Relaxed crystal structures

ThAs (Fm-3m), relaxed in PBEsol:
{"group": "Fm-3m", "cell": {"a": 5.944}, "sites": [["Th", "4a", 0, 0, 0], ["As", "4b", 0.5, 0.5, 0.5]]}

PdAs2 (Pa-3), relaxed in r2SCAN:
{"group": "Pa-3", "cell": {"a": 6.029}, "sites": [["Pd", "4a", 0, 0, 0], ["As", "8c", 0.384, 0.384, 0.384]]}

SrCu2As2 (I4/mmm), relaxed in r2SCAN:
{"group": "I4/mmm", "cell": {"a": 4.182, "c": 10.809}, "sites": [["Sr", "2a", 0, 0, 0], ["Cu", "4d", 0, 0.5, 0.25], ["As", "4e", 0, 0, 0.37]]}

PrRh2As2 (P4/nmm), relaxed in r2SCAN:
{"group": "P4/nmm", "origin": 2, "cell": {"a": 4.298, "c": 9.908}, "sites": [["Pr", "2c", 0.25, 0.25, 0.2554], ["Rh", "2a", 0.75, 0.25, 0], ["Rh", "2c", 0.25, 0.25, 0.6168], ["As", "2b", 0.75, 0.25, 0.5], ["As", "2c", 0.25, 0.25, 0.8636]]}

YTh3As4 (Pm-3m), relaxed in r2SCAN:
{"group": "Pm-3m", "cell": {"a": 5.973}, "sites": [["Y", "1a", 0, 0, 0], ["Th", "3c", 0, 0.5, 0.5], ["As", "1b", 0.5, 0.5, 0.5], ["As", "3d", 0.5, 0, 0]]}

ErTh3As4 (Pm-3m), relaxed in r2SCAN:
{"group": "Pm-3m", "cell": {"a": 5.961}, "sites": [["Er", "1a", 0, 0, 0], ["Th", "3c", 0, 0.5, 0.5], ["As", "1b", 0.5, 0.5, 0.5], ["As", "3d", 0.5, 0, 0]]}

LaIrAs (I41md), relaxed in r2SCAN:
{"group": "I4_1md", "cell": {"a": 4.22, "c": 14.919}, "sites": [["La", "4a", 0, 0, 0], ["Ir", "4a", 0, 0, 0.5861], ["As", "4a", 0, 0, 0.4207]]}

CaPtAs (I41md), relaxed in r2SCAN:
{"group": "I4_1md", "cell": {"a": 4.136, "c": 14.896}, "sites": [["Ca", "4a", 0, 0, 0], ["Pt", "4a", 0, 0, 0.5827], ["As", "4a", 0, 0, 0.4195]]}

LaRhAs (I41md), relaxed in r2SCAN:
{"group": "I4_1md", "cell": {"a": 4.199, "c": 14.992}, "sites": [["La", "4a", 0, 0, 0], ["Rh", "4a", 0, 0, 0.5849], ["As", "4a", 0, 0, 0.4201]]}

YTh2As3 (I4/mmm), relaxed in r2SCAN:
{"group": "I4/mmm", "cell": {"a": 4.219, "c": 17.824}, "sites": [["Y", "2a", 0, 0, 0], ["Th", "4e", 0, 0, 0.3341], ["As", "2b", 0, 0, 0.5], ["As", "4e", 0, 0, 0.1636]]}

HoTh2As3 (I4/mmm), relaxed in r2SCAN:
{"group": "I4/mmm", "cell": {"a": 4.211, "c": 17.787}, "sites": [["Ho", "2a", 0, 0, 0], ["Th", "4e", 0, 0, 0.3339], ["As", "2b", 0, 0, 0.5], ["As", "4e", 0, 0, 0.1628]]}
